Relaxed crystal structures

NdPdGa (Pnma), relaxed in r2SCAN:
{"group": "Pnma", "cell": {"a": 7.191, "b": 4.546, "c": 7.66}, "sites": [["Nd", "4c", 0.0215, 0.25, 0.1974], ["Pd", "4c", 0.292, 0.25, 0.9064], ["Ga", "4c", 0.174, 0.25, 0.5787]]}

La2PdGa (Amm2), relaxed in r2SCAN:
{"group": "Amm2", "cell": {"a": 4.478, "b": 4.231, "c": 11.33}, "sites": [["La", "2a", 0, 0, 0.138], ["La", "2b", 0.5, 0, 0.8615], ["Pd", "2a", 0, 0, 0.4262], ["Ga", "2b", 0.5, 0, 0.5715]]}

La2PdGa (Pmma), relaxed in r2SCAN:
{"group": "Pmma", "cell": {"a": 4.345, "b": 4.37, "c": 11.278}, "sites": [["La", "2e", 0.25, 0, 0.1354], ["La", "2f", 0.25, 0.5, 0.6441], ["Ga", "2e", 0.25, 0, 0.4299], ["Pd", "2f", 0.25, 0.5, 0.9166]]}

La2PdGa (Imma), relaxed in r2SCAN:
{"group": "Imma", "cell": {"a": 4.661, "b": 4.163, "c": 22.076}, "sites": [["La", "4e", 0, 0.25, 0.5718], ["La", "4e", 0, 0.25, 0.1839], ["Ga", "4e", 0, 0.25, 0.0357], ["Pd", "4e", 0, 0.25, 0.7098]]}

Y2PdGa (Imma), relaxed in r2SCAN:
{"group": "Imma", "cell": {"a": 4.39, "b": 3.955, "c": 21.342}, "sites": [["Y", "4e", 0, 0.25, 0.5717], ["Y", "4e", 0, 0.25, 0.1826], ["Ga", "4e", 0, 0.25, 0.0388], ["Pd", "4e", 0, 0.25, 0.7083]]}

La3PdGa (Cmmm), relaxed in r2SCAN:
{"group": "Cmmm", "cell": {"a": 10.707, "b": 11.732, "c": 4.55}, "sites": [["La", "4e", 0.25, 0.25, 0], ["La", "4j", 0, 0.1651, 0.5], ["La", "4h", 0.3358, 0, 0.5], ["Ga", "4g", 0.122, 0, 0], ["Pd", "4i", 0, 0.3758, 0]]}

La2ScPdGa (Cmmm), relaxed in r2SCAN:
{"group": "Cmmm", "cell": {"a": 10.715, "b": 10.932, "c": 4.447}, "sites": [["Sc", "4e", 0.25, 0.25, 0], ["La", "4j", 0, 0.1784, 0.5], ["La", "4h", 0.3247, 0, 0.5], ["Ga", "4g", 0.1228, 0, 0], ["Pd", "4i", 0, 0.3716, 0]]}

La3Pd2Ga (Cmcm), relaxed in r2SCAN:
{"group": "Cmcm", "cell": {"a": 4.671, "b": 33.061, "c": 4.098}, "sites": [["La", "4c", 0, 0.4518, 0.25], ["La", "4c", 0, 0.1236, 0.25], ["La", "4c", 0, 0.7126, 0.25], ["Pd", "4c", 0, 0.3594, 0.25], ["Pd", "4c", 0, 0.8036, 0.25], ["Ga", "4c", 0, 0.024, 0.25]]}

La2PdGa (P21/m), relaxed in r2SCAN:
{"group": "P2_1/m", "cell": {"a": 8.273, "b": 4.291, "c": 6.064, "beta": 93.88}, "sites": [["La", "2e", 0.1929, 0.25, 0.1358], ["La", "2e", 0.6698, 0.25, 0.3567], ["Ga", "2e", 0.0372, 0.25, 0.6226], ["Pd", "2e", 0.5476, 0.25, 0.8468]]}

La2PdGa (Pmmn), relaxed in r2SCAN:
{"group": "Pmmn", "origin": 2, "cell": {"a": 4.627, "b": 4.154, "c": 22.29}, "sites": [["La", "2a", 0.25, 0.25, 0.0567], ["La", "2b", 0.25, 0.75, 0.2002], ["La", "2b", 0.25, 0.75, 0.6873], ["La", "2a", 0.25, 0.25, 0.4443], ["Ga", "2a", 0.25, 0.25, 0.9063], ["Ga", "2b", 0.25, 0.75, 0.8361], ["Pd", "2b", 0.25, 0.75, 0.337], ["Pd", "2a", 0.25, 0.25, 0.5795]]}

La4Ga4H (Cm), relaxed in r2SCAN:
{"group": "Cm", "cell": {"a": 9.08, "b": 8.518, "c": 6.258, "beta": 111.2}, "sites": [["La", "2a", 0.182, 0, 0.779], ["La", "2a", 0.7025, 0, 0.7773], ["La", "4b", 0.0511, 0.2352, 0.2088], ["Ga", "2a", 0.3454, 0, 0.3541], ["Ga", "2a", 0.8309, 0, 0.3598], ["Ga", "4b", 0.9025, 0.2579, 0.6172], ["H", "2a", -0.0082, 0, -0.0244]]}
